Relaxed crystal structures

Sr3Ni4Cu2P6 (Immm), relaxed in r2SCAN:
{"group": "Immm", "cell": {"a": 3.938, "b": 10.653, "c": 11.857}, "sites": [["Sr", "2a", 0, 0, 0], ["Sr", "4i", 0, 0, 0.3161], ["Ni", "8l", 0, 0.2615, 0.1559], ["Cu", "4h", 0, 0.2314, 0.5], ["P", "4g", 0, 0.39, 0], ["P", "8l", 0, 0.3412, 0.332]]}

Sr2Cu6P5 (I4/mmm), relaxed in r2SCAN:
{"group": "I4/mmm", "cell": {"a": 4.092, "c": 24.53}, "sites": [["Sr", "4e", 0, 0, 0.1487], ["Cu", "4d", 0, 0.5, 0.25], ["Cu", "8g", 0, 0.5, 0.0519], ["P", "2a", 0, 0, 0], ["P", "4e", 0, 0, 0.3015], ["P", "4e", 0, 0, 0.3964]]}

SrNi4Cu8 (I4/mmm), relaxed in r2SCAN:
{"group": "I4/mmm", "cell": {"a": 8.415, "c": 4.734}, "sites": [["Sr", "2a", 0, 0, 0], ["Ni", "8f", 0.25, 0.25, 0.25], ["Cu", "8i", 0.354, 0, 0], ["Cu", "8j", 0.2625, 0.5, 0]]}

SrNi5P2 (Immm), relaxed in r2SCAN:
{"group": "Immm", "cell": {"a": 3.676, "b": 6.453, "c": 9.158}, "sites": [["Sr", "2a", 0, 0, 0], ["Ni", "2d", 0.5, 0, 0.5], ["Ni", "8l", 0, 0.1861, 0.3363], ["P", "4j", 0.5, 0, 0.2634]]}

SrNi5P2 (R-3m), relaxed in r2SCAN:
{"group": "R-3m", "cell": {"a": 3.866, "c": 25.756}, "sites": [["Sr", "3a", 0, 0, 0], ["Ni", "3b", 0, 0, 0.5], ["Ni", "6c", 0, 0, 0.1332], ["Ni", "6c", 0, 0, 0.2371], ["P", "6c", 0, 0, 0.4159]]}

SrNi5P2 (C2/m), relaxed in r2SCAN:
{"group": "C2/m", "cell": {"a": 7.217, "b": 3.63, "c": 9.245, "beta": 112.97}, "sites": [["Sr", "2a", 0, 0, 0], ["Ni", "2d", 0, 0.5, 0.5], ["Ni", "4i", 0.1421, 0, 0.4017], ["Ni", "4i", 0.7823, 0, 0.292], ["P", "4i", 0.4497, 0, 0.2498]]}
